Relaxed structures from a DFT study of these cases, among others:
- a bilayer of H-WSTe (S-W-Te from the bottom) on WSe2 in AbA BcB stacking; sites lettered from the bottom, anions in capitals, strained to a common lattice
- a bilayer of H-WSTe (S-W-Te from the bottom) on WSe2 in AbA CaC stacking; sites lettered from the bottom, anions in capitals, strained to a common lattice
- a bilayer of H-WSTe (S-W-Te from the bottom) on WSe2 midway between AbA BcB and AbA CaC stacking; sites lettered from the bottom, anions in capitals, strained to a common lattice
- a bilayer of H-WSTe (S-W-Te from the bottom) on WSe2 in AbA AbA stacking; sites lettered from the bottom, anions in capitals, strained to a common lattice
- a bilayer of H-WSTe (S-W-Te from the bottom) on WSe2 sliding from AbA BcB to AbA CaC stacking; sites lettered from the bottom, anions in capitals, strained to a common lattice
- a bilayer of H-WSTe (S-W-Te from the bottom) on WSe2 with its upper layer shifted 1/6 of the cell's long diagonal from AbA AbA stacking; sites lettered from the bottom, anions in capitals, strained to a common lattice
- a bilayer of H-WSTe (S-W-Te from the bottom) on WSe2 with its upper layer shifted 5/12 of the cell's long diagonal from AbA AbA stacking; sites lettered from the bottom, anions in capitals, strained to a common lattice
- a bilayer of H-WSTe (S-W-Te from the bottom) on WSe2 with its upper layer shifted 7/12 of the cell's long diagonal from AbA AbA stacking; sites lettered from the bottom, anions in capitals, strained to a common lattice

They can include metastable forms, forms that only their symmetry keeps from distorting, and reference structures, such as a clean host or a free molecule. Many lattices were held, and may come from another functional.

A free-standing sheet (1 S, 2 Se, 1 Te and 2 W atoms), relaxed in r2SCAN+rVV10:
6
Lattice="2.8802 -1.6629 0 2.8802 1.6629 0 0 0 24" pbc="T T F"
Se 0 0 6.755
W 1.92 0 8.414
Se 0 0 10.074
S 0 0 13.854
W 1.92 0 15.339
Te 0 0 17.245

A free-standing sheet (1 S, 2 Se, 1 Te and 2 W atoms), relaxed in r2SCAN+rVV10 with the layers' lateral shift held:
6
Lattice="2.8802 -1.6629 0 2.8802 1.6629 0 0 0 24" pbc="T T F"
Se 0.003 0 6.888
W 1.92 0 8.547
Se 5.757 0 10.207
S 0.963 0 13.72
W 2.88 0 15.206
Te 0.957 0 17.111

A free-standing sheet (1 S, 2 Se, 1 Te and 2 W atoms), relaxed in r2SCAN+rVV10:
6
Lattice="2.8802 -1.6629 0 2.8802 1.6629 0 0 0 24" pbc="T T F"
Se 0 0 7.08
W 1.92 0 8.739
Se 0 0 10.399
S 1.92 0 13.528
W 3.84 0 15.014
Te 1.92 0 16.919

A free-standing sheet (1 S, 2 Se, 1 Te and 2 W atoms), relaxed in r2SCAN+rVV10 with the layers' lateral shift held:
6
Lattice="2.8802 -1.6629 0 2.8802 1.6629 0 0 0 24" pbc="T T F"
Se 5.759 0 7.044
W 1.92 0 8.703
Se 0.002 0 10.363
S 2.399 0 13.564
W 4.32 0 15.05
Te 2.402 0 16.955

A free-standing sheet (1 S, 2 Se, 1 Te and 2 W atoms), relaxed in r2SCAN+rVV10 with the layers' lateral shift held:
6
Lattice="2.8802 -1.6629 0 2.8802 1.6629 0 0 0 24" pbc="T T F"
Se 0 0 7.018
W 1.92 0 8.676
Se 0 0 10.336
S 2.88 0 13.591
W 4.8 0 15.077
Te 2.88 0 16.982

A free-standing sheet (1 S, 2 Se, 1 Te and 2 W atoms), relaxed in r2SCAN+rVV10 with the layers' lateral shift held:
6
Lattice="2.8802 -1.6629 0 2.8802 1.6629 0 0 0 24" pbc="T T F"
Se 0.001 0 7.034
W 1.92 0 8.693
Se 5.759 0 10.352
S 3.362 0 13.574
W 5.28 0 15.061
Te 3.359 0 16.965

A free-standing sheet (1 S, 2 Se, 1 Te and 2 W atoms), relaxed in r2SCAN+rVV10:
6
Lattice="2.8802 -1.6629 0 2.8802 1.6629 0 0 0 24" pbc="T T F"
Se 0 0 7.058
W 1.92 0 8.717
Se 0 0 10.376
S 3.84 0 13.551
W 0 0 15.037
Te 3.84 0 16.942

A free-standing sheet (1 S, 2 Se, 1 Te and 2 W atoms), relaxed in r2SCAN+rVV10 with the layers' lateral shift held:
6
Lattice="2.8802 -1.6629 0 2.8802 1.6629 0 0 0 24" pbc="T T F"
Se 5.758 0 6.886
W 1.92 0 8.545
Se 0.003 0 10.204
S 4.797 0 13.723
W 0.96 0 15.209
Te 4.803 0 17.114

A free-standing sheet (1 S, 2 Se, 1 Te and 2 W atoms), relaxed in rev-vdW-DF2:
6
Lattice="2.877 -1.6611 0 2.877 1.6611 0 0 0 24" pbc="T T F"
Se 0 0 6.762
W 1.918 0 8.44
Se 0 0 10.119
S 0 0 13.814
W 1.918 0 15.313
Te 0 0 17.238

A free-standing sheet (1 S, 2 Se, 1 Te and 2 W atoms), relaxed in rev-vdW-DF2 with the layers' lateral shift held:
6
Lattice="2.877 -1.6611 0 2.877 1.6611 0 0 0 24" pbc="T T F"
Se 0.003 0 6.893
W 1.918 0 8.57
Se 5.751 0 10.25
S 0.962 0 13.683
W 2.877 0 15.183
Te 0.956 0 17.107

A free-standing sheet (1 S, 2 Se, 1 Te and 2 W atoms), relaxed in rev-vdW-DF2:
6
Lattice="2.877 -1.6611 0 2.877 1.6611 0 0 0 24" pbc="T T F"
Se 0 0 7.094
W 1.918 0 8.771
Se 0 0 10.451
S 1.918 0 13.482
W 3.836 0 14.982
Te 1.918 0 16.906

A free-standing sheet (1 S, 2 Se, 1 Te and 2 W atoms), relaxed in rev-vdW-DF2 with the layers' lateral shift held:
6
Lattice="2.877 -1.6611 0 2.877 1.6611 0 0 0 24" pbc="T T F"
Se 5.752 0 7.055
W 1.918 0 8.733
Se 0.002 0 10.412
S 2.396 0 13.521
W 4.316 0 15.02
Te 2.399 0 16.945

A free-standing sheet (1 S, 2 Se, 1 Te and 2 W atoms), relaxed in rev-vdW-DF2 with the layers' lateral shift held:
6
Lattice="2.877 -1.6611 0 2.877 1.6611 0 0 0 24" pbc="T T F"
Se -0.001 0 7.022
W 1.918 0 8.7
Se 0 0 10.379
S 2.877 0 13.554
W 4.795 0 15.053
Te 2.877 0 16.978

A free-standing sheet (1 S, 2 Se, 1 Te and 2 W atoms), relaxed in rev-vdW-DF2 with the layers' lateral shift held:
6
Lattice="2.877 -1.6611 0 2.877 1.6611 0 0 0 24" pbc="T T F"
Se 0.001 0 7.039
W 1.918 0 8.717
Se 5.753 0 10.396
S 3.358 0 13.537
W 5.275 0 15.037
Te 3.355 0 16.961

A free-standing sheet (1 S, 2 Se, 1 Te and 2 W atoms), relaxed in rev-vdW-DF2:
6
Lattice="2.877 -1.6611 0 2.877 1.6611 0 0 0 24" pbc="T T F"
Se 0 0 7.067
W 1.918 0 8.745
Se 0 0 10.423
S 3.836 0 13.509
W 0 0 15.009
Te 3.836 0 16.933

A free-standing sheet (1 S, 2 Se, 1 Te and 2 W atoms), relaxed in rev-vdW-DF2 with the layers' lateral shift held:
6
Lattice="2.877 -1.6611 0 2.877 1.6611 0 0 0 24" pbc="T T F"
Se 5.751 0 6.889
W 1.918 0 8.567
Se 0.003 0 10.246
S 4.792 0 13.687
W 0.959 0 15.187
Te 4.798 0 17.111

A free-standing sheet (1 S, 2 Se, 1 Te and 2 W atoms), relaxed in optB86b-vdW:
6
Lattice="2.8748 -1.6598 0 2.8748 1.6598 0 0 0 24" pbc="T T F"
Se 0 0 6.757
W 1.917 0 8.436
Se 0 0 10.116
S 0 0 13.817
W 1.917 0 15.317
Te 0 0 17.242

A free-standing sheet (1 S, 2 Se, 1 Te and 2 W atoms), relaxed in optB86b-vdW with the layers' lateral shift held:
6
Lattice="2.8748 -1.6598 0 2.8748 1.6598 0 0 0 24" pbc="T T F"
Se 0.003 0 6.886
W 1.917 0 8.564
Se 5.746 0 10.244
S 0.962 0 13.689
W 2.875 0 15.189
Te 0.955 0 17.114

A free-standing sheet (1 S, 2 Se, 1 Te and 2 W atoms), relaxed in optB86b-vdW:
6
Lattice="2.8748 -1.6598 0 2.8748 1.6598 0 0 0 24" pbc="T T F"
Se 0 0 7.084
W 1.917 0 8.762
Se 0 0 10.442
S 1.917 0 13.491
W 3.833 0 14.991
Te 1.917 0 16.916

A free-standing sheet (1 S, 2 Se, 1 Te and 2 W atoms), relaxed in optB86b-vdW with the layers' lateral shift held:
6
Lattice="2.8748 -1.6598 0 2.8748 1.6598 0 0 0 24" pbc="T T F"
Se 5.748 0 7.046
W 1.917 0 8.724
Se 0.002 0 10.404
S 2.394 0 13.528
W 4.312 0 15.029
Te 2.397 0 16.954

A free-standing sheet (1 S, 2 Se, 1 Te and 2 W atoms), relaxed in optB86b-vdW with the layers' lateral shift held:
6
Lattice="2.8748 -1.6598 0 2.8748 1.6598 0 0 0 24" pbc="T T F"
Se -0.001 0 7.013
W 1.917 0 8.692
Se 0 0 10.371
S 2.875 0 13.561
W 4.791 0 15.062
Te 2.875 0 16.987

A free-standing sheet (1 S, 2 Se, 1 Te and 2 W atoms), relaxed in optB86b-vdW with the layers' lateral shift held:
6
Lattice="2.8748 -1.6598 0 2.8748 1.6598 0 0 0 24" pbc="T T F"
Se 0.001 0 7.03
W 1.917 0 8.708
Se 5.748 0 10.388
S 3.356 0 13.544
W 5.27 0 15.046
Te 3.352 0 16.97

A free-standing sheet (1 S, 2 Se, 1 Te and 2 W atoms), relaxed in optB86b-vdW:
6
Lattice="2.8748 -1.6598 0 2.8748 1.6598 0 0 0 24" pbc="T T F"
Se 0 0 7.057
W 1.917 0 8.735
Se 0 0 10.414
S 3.833 0 13.518
W 0 0 15.019
Te 3.833 0 16.943

A free-standing sheet (1 S, 2 Se, 1 Te and 2 W atoms), relaxed in optB86b-vdW with the layers' lateral shift held:
6
Lattice="2.8748 -1.6598 0 2.8748 1.6598 0 0 0 24" pbc="T T F"
Se 5.747 0 6.882
W 1.916 0 8.56
Se 0.003 0 10.24
S 4.788 0 13.693
W 0.958 0 15.193
Te 4.795 0 17.118

A free-standing sheet (1 S, 2 Se, 1 Te and 2 W atoms), relaxed in LDA:
6
Lattice="2.8367 -1.6378 0 2.8367 1.6378 0 0 0 24" pbc="T T F"
Se 0 0 6.787
W 1.891 0 8.448
Se 0 0 10.111
S 0 0 13.817
W 1.891 0 15.302
Te 0 0 17.213

A free-standing sheet (1 S, 2 Se, 1 Te and 2 W atoms), relaxed in LDA with the layers' lateral shift held:
6
Lattice="2.8367 -1.6378 0 2.8367 1.6378 0 0 0 24" pbc="T T F"
Se 0.003 0 6.939
W 1.891 0 8.601
Se 5.671 0 10.264
S 0.948 0 13.665
W 2.837 0 15.149
Te 0.943 0 17.061

A free-standing sheet (1 S, 2 Se, 1 Te and 2 W atoms), relaxed in LDA:
6
Lattice="2.8367 -1.6378 0 2.8367 1.6378 0 0 0 24" pbc="T T F"
Se 0 0 7.185
W 1.891 0 8.846
Se 0 0 10.51
S 1.891 0 13.419
W 3.782 0 14.904
Te 1.891 0 16.816

A free-standing sheet (1 S, 2 Se, 1 Te and 2 W atoms), relaxed in LDA with the layers' lateral shift held:
6
Lattice="2.8367 -1.6378 0 2.8367 1.6378 0 0 0 24" pbc="T T F"
Se 5.671 0 7.14
W 1.891 0 8.801
Se 0.002 0 10.465
S 2.363 0 13.463
W 4.255 0 14.948
Te 2.365 0 16.86

A free-standing sheet (1 S, 2 Se, 1 Te and 2 W atoms), relaxed in LDA with the layers' lateral shift held:
6
Lattice="2.8367 -1.6378 0 2.8367 1.6378 0 0 0 24" pbc="T T F"
Se 5.673 0 7.097
W 1.891 0 8.759
Se 0.001 0 10.422
S 2.837 0 13.506
W 4.728 0 14.991
Te 2.836 0 16.902

A free-standing sheet (1 S, 2 Se, 1 Te and 2 W atoms), relaxed in LDA with the layers' lateral shift held:
6
Lattice="2.8367 -1.6378 0 2.8367 1.6378 0 0 0 24" pbc="T T F"
Se 0.001 0 7.117
W 1.891 0 8.778
Se 5.672 0 10.441
S 3.311 0 13.487
W 5.201 0 14.972
Te 3.308 0 16.883

A free-standing sheet (1 S, 2 Se, 1 Te and 2 W atoms), relaxed in LDA:
6
Lattice="2.8367 -1.6378 0 2.8367 1.6378 0 0 0 24" pbc="T T F"
Se 0 0 7.151
W 1.891 0 8.813
Se 0 0 10.475
S 3.782 0 13.452
W 0 0 14.939
Te 3.782 0 16.849

A free-standing sheet (1 S, 2 Se, 1 Te and 2 W atoms), relaxed in LDA with the layers' lateral shift held:
6
Lattice="2.8367 -1.6378 0 2.8367 1.6378 0 0 0 24" pbc="T T F"
Se 5.671 0 6.935
W 1.891 0 8.596
Se 0.002 0 10.259
S 4.725 0 13.669
W 0.946 0 15.154
Te 4.731 0 17.065

A free-standing sheet (1 S, 2 Se, 1 Te and 2 W atoms), relaxed in r2SCAN+rVV10 with the layers' lateral shift held:
6
Lattice="2.8802 -1.6629 0 2.8802 1.6629 0 0 0 24" pbc="T T F"
Se 2.88 1.66 6.961
W 1.92 0 8.62
Se 2.88 -1.659 10.28
S 2.88 0.412 13.648
W 4.8 0.416 15.134
Te 2.88 0.419 17.039
